Relaxed point defects in Ca3GaN3 (P63/m)

Each is one defect in a periodic cell, named by the atoms that it adds and removes. Nearby atoms may have rearranged, and its site needn't be the most stable one. Unless it was free, the lattice is the bulk crystal's, which may come from another functional.

N in place of one Ga atom (Ca36Ga11N37, charge -4), loosely relaxed in r2SCAN:
84
Lattice="0 0 10.0993 10.735 6.1979 0 0 12.3958 0" pbc="T T T"
Ca 1.435 1.782 1.26
Ca 4.368 4.015 1.263
N 0.846 4.147 1.265
N 2.172 4.2 1.262
Ga 7.073 4.163 1.261
N 5.998 5.728 1.261
Ca 1.032 6.473 1.262
Ca 8.326 6.544 1.262
N 9.953 7.947 1.26
Ca 5.073 8.028 1.261
N 2.708 8.6 1.262
Ca 9.145 10.085 1.26
Ca 0.675 10.255 1.263
Ga 3.476 10.33 1.262
N 5.329 10.521 1.263
N 2.404 11.872 1.262
N 9.514 12.344 1.262
Ca 4.797 12.866 1.261
Ca 8.547 14.282 1.261
N 6.264 14.855 1.262
N 8.963 16.684 1.262
Ca 5.769 10.681 3.627
Ga 3.565 2.094 3.683
Ca 1.976 4.412 3.696
Ca 10.03 8.224 3.701
Ga 7.193 8.266 3.742
Ca 2.782 8.357 3.737
N 8.079 9.936 3.728
Ca 9.387 12.01 3.687
Ca 5.777 5.808 3.795
N 1.05 6.726 3.825
N 5.283 8.165 3.776
N 0.783 9.996 3.798
Ca 2.28 11.981 3.768
N 4.673 12.911 3.782
Ga 10.694 14.476 3.768
Ca 6.356 14.6 3.8
Ca 9.204 16.857 3.805
N 1.687 1.872 3.857
N 4.387 3.81 3.851
N 8.156 6.642 3.852
N 8.796 14.382 3.86
Ca 1.513 1.769 6.31
Ca 4.269 4.023 6.311
Ga 7.119 4.152 6.311
N 1.841 4.304 6.31
N 6.011 5.698 6.31
Ca 1.273 6.607 6.311
Ca 8.432 6.643 6.311
Ca 5.102 7.986 6.311
N 2.795 8.61 6.311
N 9.922 8.577 6.311
Ca 0.775 10.21 6.312
Ca 7.933 10.195 6.31
Ga 3.611 10.328 6.31
Ga 10.694 10.312 6.312
N 5.504 10.505 6.311
N 2.502 11.863 6.311
N 9.607 11.876 6.311
Ca 4.876 12.828 6.31
Ca 8.641 14.149 6.31
N 6.341 14.818 6.31
N 9.019 16.725 6.31
N 1.686 1.87 8.765
N 4.384 3.813 8.77
Ca 5.784 5.803 8.83
N 8.158 6.643 8.768
N 1.051 6.728 8.798
N 5.283 8.161 8.847
N 0.78 9.999 8.824
N 4.677 12.914 8.842
N 8.797 14.379 8.759
Ca 6.357 14.608 8.82
Ca 9.197 16.855 8.82
Ga 3.564 2.096 8.946
Ca 1.973 4.411 8.927
Ca 10.029 8.23 8.923
Ga 7.194 8.265 8.88
Ca 2.783 8.362 8.884
N 8.076 9.939 8.889
Ca 2.285 11.978 8.856
Ca 9.392 12.008 8.937
Ga 10.693 14.476 8.854
Ca 5.761 10.678 8.997

N in place of one Ga atom (Ca36Ga11N37, charge -1, atomic moments summing to 0.4 μB), loosely relaxed in r2SCAN:
84
Lattice="0 0 10.0993 10.735 6.1979 0 0 12.3958 0" pbc="T T T"
N 10.111 10.361 0.63
Ca 8.408 6.61 1.244
N 9.949 9.165 1.234
N 9.722 11.526 1.225
Ca 8.683 14.112 1.236
Ca 1.471 2.19 1.27
Ca 4.47 3.995 1.258
N 2.265 4.367 1.293
N 6.17 5.652 1.267
Ca 1.317 6.405 1.261
Ca 5.092 7.913 1.266
N 2.763 8.597 1.268
Ca 0.765 10.175 1.261
Ca 7.736 10.218 1.319
Ga 3.533 10.328 1.271
N 5.405 10.521 1.28
N 2.444 11.886 1.266
Ca 4.81 12.831 1.266
N 6.426 14.746 1.26
Ga 7.218 16.474 1.264
N 9.092 16.66 1.258
Ca 2.155 4.491 3.716
Ga 7.153 8.263 3.702
Ca 2.197 12.016 3.732
N 8.846 14.225 3.74
N 1.662 1.973 3.771
Ga 3.568 2.085 3.789
N 4.468 3.751 3.846
Ca 5.872 5.748 3.798
N 1.059 6.677 3.762
N 8.316 6.742 3.767
N 5.261 8.064 3.797
Ca 2.807 8.344 3.753
Ca 9.954 8.491 3.815
N 0.79 9.958 3.792
N 7.904 10.011 3.826
Ca 5.595 10.638 3.815
Ca 9.452 11.898 3.807
N 4.612 12.899 3.793
Ga 10.727 14.435 3.767
Ca 6.399 14.519 3.793
Ca 9.244 16.847 3.779
Ca 1.497 1.765 6.323
Ca 4.347 4.024 6.327
Ga 0.027 4.151 6.31
N 1.912 4.303 6.314
N 6.11 5.68 6.313
Ca 1.331 6.622 6.321
Ca 8.49 6.636 6.33
Ca 5.082 7.951 6.321
N 2.762 8.604 6.306
N 9.933 8.644 6.308
Ca 0.759 10.21 6.314
Ca 7.889 10.231 6.324
Ga 3.539 10.334 6.312
N 5.424 10.499 6.313
N 2.458 11.897 6.311
N 9.659 11.886 6.301
Ca 4.852 12.825 6.319
Ca 8.68 14.12 6.319
N 6.389 14.775 6.314
Ga 7.174 16.504 6.31
N 9.062 16.674 6.304
Ga 3.569 2.088 8.844
N 4.455 3.759 8.795
Ca 5.871 5.753 8.83
N 1.079 6.695 8.842
N 5.254 8.064 8.846
Ca 9.962 8.535 8.845
N 0.795 9.966 8.833
N 7.878 10.018 8.789
Ca 5.596 10.635 8.832
Ca 9.461 11.882 8.828
N 4.617 12.901 8.842
Ga 10.732 14.439 8.847
Ca 6.398 14.525 8.829
Ca 9.245 16.844 8.84
N 1.671 1.969 8.863
Ca 2.093 4.476 8.947
N 8.302 6.738 8.851
Ga 7.152 8.27 8.94
Ca 2.812 8.353 8.873
Ca 2.201 12.019 8.9
N 8.849 14.254 8.861

N in place of one Ga atom (Ca36Ga11N37, charge -3, atomic moments summing to 0.6 μB), loosely relaxed in r2SCAN:
84
Lattice="0 0 10.0993 10.735 6.1979 0 0 12.3958 0" pbc="T T T"
Ca 1.439 1.743 1.26
Ca 4.336 4.017 1.262
N 0.786 4.146 1.265
N 2.1 4.236 1.262
Ga 7.059 4.157 1.261
N 5.976 5.717 1.26
Ca 8.331 6.541 1.262
Ca 1.084 6.55 1.262
Ca 5.079 8.031 1.261
N 9.968 7.962 1.26
N 2.697 8.594 1.263
Ca 9.104 10.096 1.26
Ca 0.664 10.276 1.263
Ga 3.471 10.325 1.262
N 5.323 10.518 1.262
N 2.416 11.884 1.261
N 9.557 12.345 1.261
Ca 4.816 12.844 1.26
Ca 8.542 14.267 1.261
N 6.239 14.851 1.262
N 8.951 16.673 1.261
Ca 5.768 10.671 3.634
Ca 1.957 4.405 3.723
Ca 10.024 8.233 3.704
Ga 7.193 8.266 3.744
N 8.082 9.936 3.724
Ca 9.408 12.008 3.689
N 1.701 1.875 3.833
Ga 3.576 2.082 3.758
N 4.363 3.806 3.829
Ca 5.787 5.806 3.793
N 8.16 6.646 3.845
N 1.065 6.732 3.818
N 5.284 8.16 3.775
Ca 2.79 8.373 3.753
N 0.781 10.002 3.795
Ca 2.286 11.967 3.773
N 4.678 12.913 3.786
Ga 10.7 14.479 3.776
Ca 6.368 14.603 3.795
Ca 9.195 16.856 3.806
N 8.805 14.373 3.858
Ca 1.5 1.755 6.311
Ca 4.277 4.035 6.311
Ga 7.119 4.15 6.311
N 1.847 4.29 6.311
N 6.011 5.695 6.31
Ca 1.284 6.608 6.31
Ca 8.432 6.639 6.311
Ca 5.103 7.985 6.311
N 2.792 8.617 6.312
N 9.924 8.576 6.312
Ca 0.77 10.219 6.312
Ca 7.934 10.201 6.31
Ga 3.612 10.332 6.311
Ga 10.695 10.311 6.312
N 5.507 10.5 6.312
N 2.508 11.873 6.311
N 9.619 11.878 6.311
Ca 4.9 12.814 6.31
Ca 8.635 14.144 6.311
N 6.328 14.82 6.311
N 9.017 16.718 6.31
N 1.701 1.875 8.791
N 4.361 3.806 8.793
Ca 5.789 5.804 8.831
N 8.16 6.645 8.776
N 1.065 6.733 8.805
N 5.285 8.158 8.849
N 0.78 10.004 8.828
N 4.68 12.914 8.837
N 8.805 14.373 8.764
Ga 10.701 14.48 8.847
Ca 6.369 14.606 8.826
Ca 9.193 16.855 8.817
Ga 3.575 2.082 8.865
Ca 1.956 4.407 8.9
Ca 10.023 8.234 8.918
Ga 7.193 8.266 8.879
Ca 2.791 8.375 8.87
N 8.081 9.936 8.894
Ca 2.287 11.967 8.851
Ca 9.41 12.007 8.934
Ca 5.766 10.67 8.989

Ca in place of one N atom (Ca37Ga12N35, charge +1, atomic moments summing to 0.9 μB), relaxed in r2SCAN:
84
Lattice="0 0 10.0993 10.735 6.1979 0 0 12.3958 0" pbc="T T T"
Ca 7.898 10.085 1.111
Ca 4.723 12.865 1.125
Ca 8.866 14.196 1.126
Ca 1.591 1.759 1.22
Ca 4.314 3.994 1.247
N 1.929 4.288 1.243
Ca 8.339 6.482 1.223
Ca 1.351 6.577 1.238
Ca 5.135 7.859 1.243
Ca 0.807 10.186 1.218
Ga 3.641 10.329 1.244
N 2.501 11.874 1.237
N 9.062 16.616 1.235
N 6.094 5.526 1.256
N 2.837 8.625 1.251
Ga 10.706 10.255 1.336
N 5.526 10.652 1.286
N 9.56 11.879 1.293
N 6.484 14.588 1.303
Ga 7.17 16.363 1.25
Ca 7.164 12.397 2.702
Ga 7.212 8.287 3.54
N 1.771 1.786 3.741
Ca 2.081 4.374 3.739
N 8.318 6.723 3.731
N 0.773 9.916 3.743
N 7.812 10.136 3.712
N 4.899 12.912 3.734
N 8.804 14.085 3.728
Ca 9.259 16.853 3.746
N 4.39 3.742 3.781
Ca 5.87 5.768 3.793
N 1.133 6.691 3.774
N 5.291 8.033 3.758
Ca 2.819 8.311 3.762
Ca 9.725 11.795 3.815
Ca 2.255 11.88 3.753
Ga 3.653 14.376 3.763
Ga 10.703 14.395 3.757
Ca 10.075 8.338 3.867
Ca 5.459 10.398 3.869
Ca 6.369 14.829 3.885
N 2.519 11.839 6.239
N 9.071 16.651 6.243
Ca 1.57 1.692 6.278
Ca 4.347 3.998 6.323
Ga 0.055 4.082 6.299
N 1.938 4.224 6.299
N 6.105 5.649 6.297
Ca 1.373 6.573 6.314
Ca 8.461 6.6 6.261
Ca 5.12 7.9 6.317
N 2.796 8.561 6.293
N 9.973 8.558 6.251
Ca 0.772 10.158 6.271
Ca 7.928 10.193 6.257
Ga 3.582 10.277 6.328
N 5.47 10.429 6.322
N 9.709 11.826 6.32
Ca 4.944 12.773 6.271
Ca 8.681 14.054 6.272
N 6.373 14.785 6.328
Ga 7.192 16.491 6.339
Ca 10.005 8.354 8.668
N 1.696 1.839 8.816
N 4.406 3.723 8.849
Ca 5.864 5.697 8.822
N 8.304 6.649 8.825
N 1.128 6.675 8.84
Ga 0.046 8.222 8.768
Ca 2.862 8.334 8.839
N 0.838 9.946 8.801
N 7.988 9.915 8.769
Ca 5.684 10.604 8.797
Ca 2.274 11.914 8.786
Ca 9.473 11.891 8.849
N 4.661 12.858 8.764
N 8.893 14.264 8.766
Ga 3.588 14.42 8.768
Ca 6.438 14.486 8.814
Ca 9.27 16.811 8.79
Ca 2.05 4.396 8.872
N 5.289 8.038 8.85
Ga 7.187 8.193 8.899

Ca in place of one N atom (Ca37Ga12N35, charge +3), relaxed in r2SCAN:
84
Lattice="0 0 10.0993 10.735 6.1979 0 0 12.3958 0" pbc="T T T"
Ca 7.889 10.072 1.131
Ca 4.719 12.847 1.123
Ca 8.892 14.225 1.106
Ca 1.59 1.725 1.22
Ca 4.311 3.998 1.247
Ca 8.364 6.438 1.216
Ca 1.348 6.588 1.239
Ca 5.088 7.859 1.243
Ca 0.811 10.183 1.216
Ga 3.638 10.314 1.249
N 2.51 11.859 1.242
N 9.054 16.625 1.235
N 1.849 4.269 1.255
N 6.101 5.545 1.259
N 2.84 8.605 1.255
Ga 10.686 10.256 1.256
N 5.538 10.602 1.289
N 9.542 11.82 1.285
N 6.501 14.582 1.311
Ga 7.16 16.361 1.255
Ca 7.17 12.49 2.649
N 1.75 1.822 3.722
N 8.315 6.745 3.691
Ga 7.199 8.274 3.716
N 0.772 9.899 3.737
N 7.897 10.061 3.691
N 4.891 12.921 3.719
N 8.807 14.057 3.715
Ga 3.644 14.381 3.748
N 4.382 3.751 3.768
Ca 2.118 4.395 3.776
Ca 5.858 5.757 3.786
N 1.121 6.663 3.768
N 5.307 8.047 3.751
Ca 2.809 8.315 3.775
Ca 2.243 11.885 3.757
Ga 10.706 14.383 3.753
Ca 9.261 16.836 3.754
Ca 10.056 8.335 3.874
Ca 5.49 10.434 3.852
Ca 9.705 11.814 3.851
Ca 6.356 14.842 3.909
N 9.971 8.561 6.249
N 2.526 11.843 6.231
N 9.07 16.654 6.236
Ca 1.581 1.695 6.274
Ca 4.354 3.998 6.334
Ga 0.055 4.082 6.324
N 1.933 4.229 6.295
N 6.114 5.662 6.296
Ca 1.369 6.585 6.316
Ca 8.47 6.588 6.267
Ca 5.111 7.898 6.321
N 2.802 8.566 6.292
Ca 0.78 10.155 6.271
Ca 7.929 10.198 6.275
Ga 3.593 10.283 6.315
N 5.488 10.43 6.315
N 9.703 11.821 6.317
Ca 4.94 12.781 6.274
Ca 8.678 14.072 6.274
N 6.367 14.796 6.336
Ga 7.19 16.497 6.341
Ca 10.017 8.332 8.656
N 1.685 1.857 8.831
Ca 2.072 4.41 8.839
Ca 5.869 5.695 8.828
N 1.118 6.662 8.847
N 8.308 6.667 8.849
Ga 0.052 8.221 8.766
Ga 7.189 8.197 8.811
Ca 2.857 8.342 8.828
N 0.842 9.941 8.803
N 8.019 9.902 8.809
Ca 5.679 10.614 8.801
Ca 2.274 11.911 8.779
Ca 9.456 11.92 8.814
N 4.653 12.861 8.773
N 8.896 14.266 8.767
Ga 3.583 14.423 8.783
Ca 6.434 14.493 8.816
Ca 9.273 16.8 8.777
N 4.396 3.732 8.867
N 5.309 8.051 8.865

Ca in place of one N atom (Ca37Ga12N35, charge +5), relaxed in r2SCAN:
84
Lattice="0 0 10.0993 10.735 6.1979 0 0 12.3958 0" pbc="T T T"
Ca 7.786 10.014 1.148
Ca 4.704 12.872 1.106
Ca 8.91 14.247 1.104
Ca 1.571 1.68 1.221
Ca 4.354 3.925 1.25
Ga 0.015 4.574 1.219
Ca 8.307 6.38 1.214
Ca 0.817 10.2 1.216
N 2.509 11.877 1.237
N 9.044 16.61 1.229
N 1.754 4.189 1.258
N 6.076 5.515 1.259
Ca 1.693 6.743 1.252
Ca 5.12 7.884 1.251
N 2.907 8.654 1.262
Ga 3.664 10.361 1.257
N 5.556 10.646 1.298
N 9.303 11.802 1.294
N 6.488 14.574 1.301
Ga 7.154 16.338 1.255
Ca 7.128 12.52 2.563
N 1.722 1.827 3.7
N 4.357 3.743 3.747
N 1.122 6.638 3.684
N 8.344 6.725 3.655
Ga 7.208 8.233 3.718
N 0.788 9.88 3.73
N 7.972 9.988 3.668
N 4.874 12.916 3.714
N 8.813 14.062 3.697
Ga 3.63 14.37 3.735
Ga 10.715 14.372 3.713
Ca 2.096 4.373 3.819
Ca 5.827 5.735 3.786
N 5.319 8.048 3.752
Ca 2.826 8.343 3.825
Ca 2.24 11.877 3.764
Ca 9.266 16.813 3.754
Ca 10.051 8.328 3.945
Ca 5.528 10.442 3.87
Ca 9.649 11.829 3.903
Ca 6.352 14.831 3.926
N 2.528 11.834 6.231
N 9.067 16.643 6.238
Ca 1.595 1.678 6.271
Ca 4.357 3.992 6.338
Ga 0.054 4.08 6.327
N 1.927 4.231 6.301
N 6.116 5.661 6.296
Ca 1.365 6.588 6.322
Ca 8.462 6.559 6.261
Ca 5.126 7.89 6.325
N 2.811 8.555 6.3
N 9.972 8.553 6.25
Ca 0.776 10.146 6.272
Ca 7.932 10.17 6.281
Ga 3.601 10.282 6.315
N 5.502 10.422 6.317
N 9.704 11.818 6.324
Ca 4.944 12.781 6.271
Ca 8.679 14.093 6.272
N 6.359 14.797 6.34
Ga 7.186 16.494 6.344
Ca 10.018 8.291 8.577
Ca 2.056 4.389 8.801
Ca 5.839 5.688 8.831
Ga 0.059 8.207 8.8
Ga 7.2 8.177 8.819
Ca 2.876 8.373 8.794
N 0.857 9.918 8.811
Ca 5.693 10.629 8.79
Ca 2.264 11.903 8.769
Ca 9.403 11.928 8.766
N 4.636 12.86 8.765
N 8.903 14.258 8.768
Ga 3.568 14.415 8.789
Ca 6.433 14.485 8.804
Ca 9.281 16.788 8.771
N 1.657 1.858 8.861
N 4.364 3.729 8.885
N 8.318 6.654 8.875
N 5.324 8.069 8.879
N 8.072 9.865 8.852
N 1.118 6.638 8.95

Ca in place of one N atom (Ca37Ga12N35, charge +2, atomic moments summing to 0.4 μB), relaxed in r2SCAN:
84
Lattice="0 0 10.0993 10.735 6.1979 0 0 12.3958 0" pbc="T T T"
Ca 7.873 10.072 1.122
Ca 4.705 12.864 1.125
Ca 8.885 14.212 1.115
Ca 1.58 1.731 1.222
Ca 4.317 3.989 1.249
Ca 8.335 6.468 1.223
Ca 1.352 6.588 1.242
Ca 5.138 7.861 1.246
Ca 0.809 10.183 1.218
Ga 10.694 10.263 1.247
N 2.496 11.87 1.241
N 9.061 16.607 1.237
N 1.868 4.276 1.257
N 6.091 5.514 1.26
N 2.841 8.621 1.255
Ga 3.642 10.326 1.253
N 5.528 10.66 1.294
N 9.588 11.847 1.291
N 6.5 14.57 1.308
Ga 7.168 16.353 1.255
Ca 7.154 12.45 2.652
Ga 7.212 8.273 3.539
N 1.744 1.825 3.725
N 8.328 6.716 3.733
N 0.777 9.904 3.743
N 7.887 10.099 3.704
N 4.879 12.92 3.728
N 8.81 14.057 3.72
Ca 9.262 16.848 3.748
N 4.383 3.747 3.775
Ca 2.121 4.398 3.772
Ca 5.87 5.767 3.797
N 1.128 6.667 3.776
N 5.299 8.042 3.761
Ca 2.826 8.31 3.766
Ca 9.702 11.816 3.843
Ca 2.241 11.886 3.756
Ga 3.638 14.383 3.755
Ga 10.71 14.387 3.756
Ca 10.036 8.33 3.878
Ca 5.495 10.413 3.869
Ca 6.359 14.833 3.901
N 9.978 8.565 6.248
N 2.519 11.844 6.234
N 9.07 16.643 6.241
Ca 1.573 1.696 6.274
Ca 4.357 3.994 6.332
Ga 0.057 4.087 6.324
N 1.937 4.231 6.296
N 6.105 5.648 6.3
Ca 1.375 6.586 6.315
Ca 8.455 6.59 6.262
Ca 5.126 7.904 6.318
N 2.803 8.566 6.293
Ca 0.775 10.157 6.272
Ca 7.93 10.183 6.262
Ga 3.587 10.283 6.321
N 5.479 10.437 6.32
N 9.708 11.824 6.318
Ca 4.938 12.778 6.274
Ca 8.678 14.067 6.272
N 6.368 14.787 6.333
Ga 7.191 16.491 6.343
Ca 9.999 8.329 8.653
N 1.681 1.859 8.829
Ca 2.076 4.413 8.843
Ca 5.87 5.7 8.823
N 8.308 6.647 8.824
N 1.123 6.662 8.843
Ga 0.052 8.22 8.767
Ca 2.868 8.337 8.838
N 0.841 9.94 8.802
N 8.019 9.912 8.787
Ca 5.686 10.609 8.799
Ca 2.268 11.913 8.783
Ca 9.451 11.913 8.814
N 4.647 12.862 8.767
N 8.896 14.259 8.767
Ga 3.579 14.423 8.776
Ca 6.433 14.488 8.817
Ca 9.27 16.806 8.788
N 4.396 3.728 8.862
N 5.299 8.049 8.854
Ga 7.193 8.193 8.904

Ca in place of one N atom (Ca37Ga12N35, charge +4, atomic moments summing to 0.5 μB), relaxed in r2SCAN:
84
Lattice="0 0 10.0993 10.735 6.1979 0 0 12.3958 0" pbc="T T T"
Ca 7.841 10.039 1.139
Ca 4.708 12.852 1.118
Ca 8.902 14.242 1.103
Ca 1.574 1.702 1.221
Ca 4.332 3.963 1.249
Ca 8.335 6.409 1.215
Ca 1.479 6.671 1.245
Ca 5.096 7.861 1.247
Ca 0.811 10.194 1.216
Ga 10.723 10.458 1.245
N 2.509 11.864 1.24
N 9.048 16.617 1.232
N 1.828 4.252 1.257
N 6.09 5.529 1.26
N 2.861 8.616 1.257
Ga 3.647 10.326 1.252
N 5.544 10.616 1.292
N 9.452 11.807 1.295
N 6.502 14.572 1.307
Ga 7.155 16.348 1.255
Ca 7.159 12.504 2.599
N 1.735 1.831 3.707
N 1.122 6.655 3.742
N 8.326 6.736 3.675
Ga 7.2 8.256 3.717
N 0.778 9.894 3.733
N 7.933 10.026 3.678
N 4.877 12.917 3.714
N 8.812 14.056 3.701
Ga 3.635 14.379 3.739
Ga 10.711 14.382 3.739
N 4.375 3.746 3.759
Ca 2.116 4.392 3.804
Ca 5.845 5.746 3.788
N 5.31 8.047 3.751
Ca 2.818 8.328 3.798
Ca 2.242 11.885 3.76
Ca 9.263 16.829 3.754
Ca 10.048 8.336 3.908
Ca 5.508 10.44 3.859
Ca 9.683 11.823 3.88
Ca 6.354 14.831 3.917
N 2.529 11.843 6.231
N 9.069 16.646 6.236
Ca 1.585 1.688 6.272
Ca 4.36 3.994 6.336
Ga 0.055 4.082 6.327
N 1.932 4.229 6.298
N 6.117 5.661 6.296
Ca 1.371 6.588 6.319
Ca 8.468 6.573 6.264
Ca 5.114 7.894 6.322
N 2.805 8.565 6.295
N 9.971 8.56 6.251
Ca 0.779 10.158 6.271
Ca 7.93 10.19 6.279
Ga 3.597 10.285 6.315
N 5.495 10.426 6.315
N 9.705 11.821 6.321
Ca 4.943 12.78 6.274
Ca 8.677 14.08 6.274
N 6.364 14.795 6.337
Ga 7.189 16.495 6.341
Ca 10.014 8.316 8.62
Ca 2.07 4.406 8.814
Ca 5.858 5.69 8.827
Ga 0.055 8.218 8.775
Ga 7.192 8.189 8.814
Ca 2.865 8.358 8.811
N 0.846 9.934 8.806
N 8.04 9.887 8.83
Ca 5.682 10.619 8.796
Ca 2.269 11.908 8.773
Ca 9.439 11.922 8.791
N 4.643 12.861 8.77
N 8.9 14.259 8.769
Ga 3.575 14.42 8.789
Ca 6.432 14.488 8.811
Ca 9.274 16.796 8.773
N 1.671 1.861 8.851
N 4.384 3.73 8.875
N 1.119 6.655 8.882
N 8.312 6.662 8.86
N 5.315 8.057 8.872

Ga in place of one N atom (Ca36Ga13N35, charge +2), loosely relaxed in r2SCAN:
84
Lattice="0 0 10.0993 10.735 6.1979 0 0 12.3958 0" pbc="T T T"
Ga 8.668 9.146 0.539
Ga 0.018 4.202 1.126
Ca 1.567 1.761 1.212
Ca 0.721 10.21 1.249
N 2.405 11.915 1.247
Ca 4.326 3.979 1.265
N 1.89 4.277 1.256
N 6.062 5.585 1.256
Ca 8.283 6.432 1.298
Ca 1.384 6.654 1.284
Ca 5.181 8.042 1.265
N 2.792 8.617 1.264
Ga 3.498 10.356 1.265
N 5.356 10.598 1.294
N 9.675 11.917 1.309
Ca 4.734 12.867 1.261
Ca 8.748 14.184 1.266
N 6.37 14.671 1.278
Ga 7.116 16.397 1.266
N 9.008 16.608 1.268
Ca 7.473 11.147 1.837
N 1.665 1.913 3.709
N 8.285 6.764 3.73
Ga 7.185 8.327 3.655
N 4.389 3.759 3.771
Ca 2.097 4.455 3.769
Ca 5.844 5.768 3.781
N 1.134 6.709 3.81
N 5.304 8.113 3.782
Ga 0.038 8.262 3.787
Ca 2.845 8.376 3.791
N 0.807 9.982 3.777
Ca 2.222 11.955 3.771
N 4.633 12.876 3.81
N 8.882 14.248 3.802
Ga 3.579 14.446 3.762
Ca 6.41 14.526 3.807
Ca 9.233 16.811 3.79
Ca 9.975 8.421 3.869
N 7.924 10.084 3.856
Ca 9.577 11.977 3.898
Ca 5.502 10.591 3.961
Ca 1.608 1.737 6.21
Ca 8.428 6.577 6.215
N 9.982 8.589 6.212
Ca 4.368 3.993 6.293
Ga 0.059 4.122 6.297
N 1.936 4.259 6.29
N 6.095 5.666 6.305
Ca 1.376 6.623 6.327
Ca 5.104 7.931 6.317
N 2.804 8.6 6.326
Ca 0.768 10.2 6.306
Ca 7.94 10.22 6.305
N 2.505 11.875 6.299
N 9.703 11.854 6.347
Ca 4.906 12.809 6.341
Ca 8.686 14.12 6.326
N 6.366 14.778 6.325
Ga 7.167 16.49 6.316
N 9.051 16.673 6.291
Ga 3.582 10.318 6.374
N 5.483 10.477 6.397
Ca 10.151 8.175 8.466
N 1.72 1.87 8.805
N 4.396 3.744 8.842
Ca 2.094 4.425 8.816
Ca 5.807 5.692 8.838
N 8.339 6.67 8.837
Ga 0.041 8.232 8.837
Ga 7.177 8.154 8.823
N 0.815 9.959 8.829
Ca 2.273 11.931 8.816
Ca 9.501 11.941 8.838
N 4.672 12.862 8.837
N 8.886 14.254 8.837
Ga 3.611 14.425 8.807
Ca 9.235 16.788 8.816
N 1.134 6.68 8.858
N 5.315 8.084 8.851
Ca 2.853 8.363 8.853
N 8.121 9.897 8.851
Ca 5.701 10.63 8.891
Ca 6.434 14.505 8.85

Ga in place of one N atom (Ca36Ga13N35, charge +4), loosely relaxed in r2SCAN:
84
Lattice="0 0 10.0993 10.735 6.1979 0 0 12.3958 0" pbc="T T T"
Ga 8.853 9.603 1.248
Ca 1.527 1.701 1.263
Ca 4.389 3.955 1.264
Ga 0.284 4.278 1.258
N 2.071 4.313 1.264
N 6.103 5.569 1.263
Ca 8.349 6.428 1.264
Ca 1.502 6.72 1.264
Ca 5.107 8.028 1.263
N 2.788 8.625 1.264
Ca 0.698 10.222 1.264
Ga 3.448 10.369 1.263
N 5.281 10.654 1.263
Ca 7.241 11.717 1.263
N 9.639 11.721 1.261
N 2.341 11.915 1.262
Ca 4.569 12.91 1.263
Ca 8.856 14.261 1.262
N 6.464 14.584 1.263
Ga 7.141 16.369 1.263
N 9.027 16.623 1.262
N 8.017 9.917 3.065
Ga 7.196 8.22 3.577
N 8.311 6.716 3.739
Ca 5.6 10.599 3.746
N 1.669 1.907 3.754
N 4.418 3.721 3.78
Ca 2.151 4.449 3.826
Ca 5.839 5.721 3.797
N 1.124 6.671 3.77
N 5.333 8.12 3.754
Ga 0.041 8.234 3.797
Ca 2.853 8.367 3.812
N 0.819 9.947 3.795
Ca 2.22 11.936 3.815
Ca 9.549 11.94 3.787
N 4.63 12.846 3.777
N 8.891 14.209 3.763
Ga 3.584 14.423 3.801
Ca 6.422 14.491 3.794
Ca 9.243 16.8 3.825
Ca 10.049 8.295 3.933
Ca 1.563 1.717 6.311
Ca 4.38 3.964 6.313
Ga 0.021 4.118 6.311
N 1.895 4.25 6.312
N 6.099 5.646 6.313
Ca 1.38 6.621 6.311
Ca 8.41 6.567 6.31
Ca 5.144 7.913 6.311
N 2.843 8.589 6.313
N 9.865 8.618 6.312
Ca 0.785 10.192 6.313
Ca 7.915 10.191 6.337
Ga 3.632 10.308 6.312
N 5.559 10.45 6.314
N 9.601 11.807 6.312
N 2.541 11.86 6.312
Ca 4.941 12.789 6.311
Ca 8.677 14.097 6.311
N 6.374 14.759 6.313
Ga 7.172 16.469 6.313
N 9.057 16.658 6.312
Ca 10.053 8.294 8.689
N 4.417 3.722 8.845
Ca 2.148 4.446 8.798
Ca 5.844 5.718 8.83
Ga 0.042 8.236 8.829
Ca 2.854 8.371 8.813
N 0.818 9.949 8.829
Ca 2.224 11.933 8.812
Ca 9.556 11.941 8.837
Ga 3.585 14.423 8.824
Ca 6.424 14.496 8.829
Ca 9.238 16.798 8.803
N 1.671 1.904 8.868
N 1.127 6.674 8.856
N 8.313 6.718 8.89
N 5.333 8.116 8.872
Ca 5.59 10.597 8.881
N 4.634 12.847 8.851
N 8.892 14.208 8.864
Ga 7.195 8.22 9.044
N 8.014 9.927 9.532
